Relaxed structures from a DFT study of SiH4 adsorbed on W(110), with half a layer of O in threefold hollows (2×1)

They can include metastable forms and reference structures, such as a clean host or a free molecule. Learned potentials proposed many of the starting structures, and made any amorphous part.

A slab (H4O8SiW64), relaxed in vdW-DF2 with the first 32 atoms held:
77
Lattice="11.2424 0 0 -3.7475 10.5994 0 0 0 25.665" pbc="T T F"
W 0.937 1.325 5.133
W 3.747 1.325 5.133
W 6.558 1.325 5.133
W 9.369 1.325 5.133
W 0 3.975 5.133
W 2.811 3.975 5.133
W 5.622 3.975 5.133
W 8.431 3.975 5.133
W -0.937 6.625 5.133
W 1.873 6.625 5.133
W 4.684 6.625 5.133
W 7.495 6.625 5.133
W -1.874 9.274 5.133
W 0.937 9.274 5.133
W 3.747 9.274 5.133
W 6.558 9.274 5.133
W 0 0 7.428
W 2.811 0 7.428
W 5.622 0 7.428
W 8.431 0 7.428
W -0.937 2.65 7.428
W 1.873 2.65 7.428
W 4.684 2.65 7.428
W 7.495 2.65 7.428
W -1.874 5.299 7.428
W 0.937 5.299 7.428
W 3.747 5.299 7.428
W 6.558 5.299 7.428
W -2.811 7.95 7.428
W 0 7.95 7.428
W 2.811 7.95 7.428
W 5.622 7.95 7.428
W 3.734 1.348 9.692
W 6.555 1.331 9.748
W 9.357 1.332 9.715
W 2.79 3.985 9.696
W 5.616 3.984 9.736
W 8.424 3.982 9.721
W 1.854 6.639 9.699
W 4.683 6.633 9.739
W 7.496 6.634 9.731
W -1.873 9.295 9.749
W 0.92 9.3 9.697
W 3.741 9.285 9.749
W 6.553 9.282 9.721
W 0.919 1.338 9.759
W -0.028 3.99 9.774
W -0.948 6.652 9.772
W 5.514 0.09 11.957
W 11.134 0.097 11.982
W 1.905 2.617 12.01
W 7.482 2.599 11.998
W 4.556 2.742 11.952
W 10.196 2.753 12.032
W 6.522 5.248 11.994
W 0.966 5.273 12.012
W 3.613 5.379 11.954
W 0.02 7.913 12.001
W 5.609 7.913 12.003
W 2.685 8.047 11.955
W -0.907 10.565 12.004
W 4.726 10.569 12.031
W 9.204 5.365 12.125
W 8.284 8 12.066
O 1.373 0.912 13.175
O 6.986 0.895 13.176
O 6.047 3.532 13.175
O 0.528 3.559 13.199
O 5.083 6.212 13.164
O -0.304 6.272 13.24
O -1.319 8.941 13.195
O 4.172 8.862 13.171
H 9.315 3.863 13.315
H 7.79 7.847 13.982
Si 8.264 6.368 14.381
H 7.018 5.931 15.055
H -1.937 6.608 15.404

A slab (H4O8SiW64), relaxed in RPBE with the first 32 atoms held:
77
Lattice="11.0749 0 0 -3.6916 10.4415 0 0 0 25.2825" pbc="T T F"
W 0.923 1.306 5.056
W 3.691 1.306 5.056
W 6.46 1.306 5.056
W 9.229 1.306 5.056
W 0 3.916 5.056
W 2.769 3.916 5.056
W 5.538 3.916 5.056
W 8.306 3.916 5.056
W -0.923 6.526 5.056
W 1.846 6.526 5.056
W 4.615 6.526 5.056
W 7.383 6.526 5.056
W -1.846 9.136 5.056
W 0.923 9.136 5.056
W 3.691 9.136 5.056
W 6.46 9.136 5.056
W 0 0 7.317
W 2.769 0 7.317
W 5.538 0 7.317
W 8.306 0 7.317
W -0.923 2.61 7.317
W 1.846 2.61 7.317
W 4.615 2.61 7.317
W 7.384 2.61 7.317
W -1.846 5.22 7.317
W 0.923 5.22 7.317
W 3.691 5.22 7.317
W 6.46 5.22 7.317
W -2.769 7.831 7.317
W 0 7.831 7.317
W 2.769 7.831 7.317
W 5.538 7.831 7.317
W 0.906 1.318 9.608
W 3.679 1.327 9.55
W 6.455 1.311 9.6
W 9.214 1.313 9.569
W -0.026 3.929 9.619
W 2.749 3.924 9.552
W 5.53 3.924 9.591
W 8.295 3.924 9.581
W 1.826 6.54 9.556
W 4.612 6.535 9.595
W 7.379 6.532 9.586
W -0.936 6.552 9.622
W 3.684 9.146 9.602
W 6.455 9.143 9.577
W -1.843 9.157 9.595
W 0.905 9.159 9.556
W 5.448 0.095 11.773
W 10.979 0.094 11.795
W 1.856 2.582 11.829
W 7.365 2.573 11.832
W 4.506 2.707 11.768
W 10.059 2.7 11.83
W 0.934 5.195 11.829
W 6.412 5.18 11.827
W 3.571 5.3 11.769
W 0.001 7.795 11.822
W 5.51 7.804 11.83
W 2.656 7.928 11.774
W -0.913 10.406 11.82
W 4.634 10.416 11.847
W 9.095 5.304 11.926
W 8.179 7.887 11.875
O 1.361 0.904 12.999
O 6.89 0.882 13.01
O 0.497 3.505 13.02
O 5.959 3.483 13.01
H 8.994 3.695 13.044
O 4.991 6.126 12.991
O 4.11 8.736 13.001
O -1.283 8.808 13.03
O -0.303 6.162 13.071
H 7.545 7.839 13.684
Si 8.09 6.321 14.095
H 6.827 5.923 14.792
H -1.965 6.58 15.159
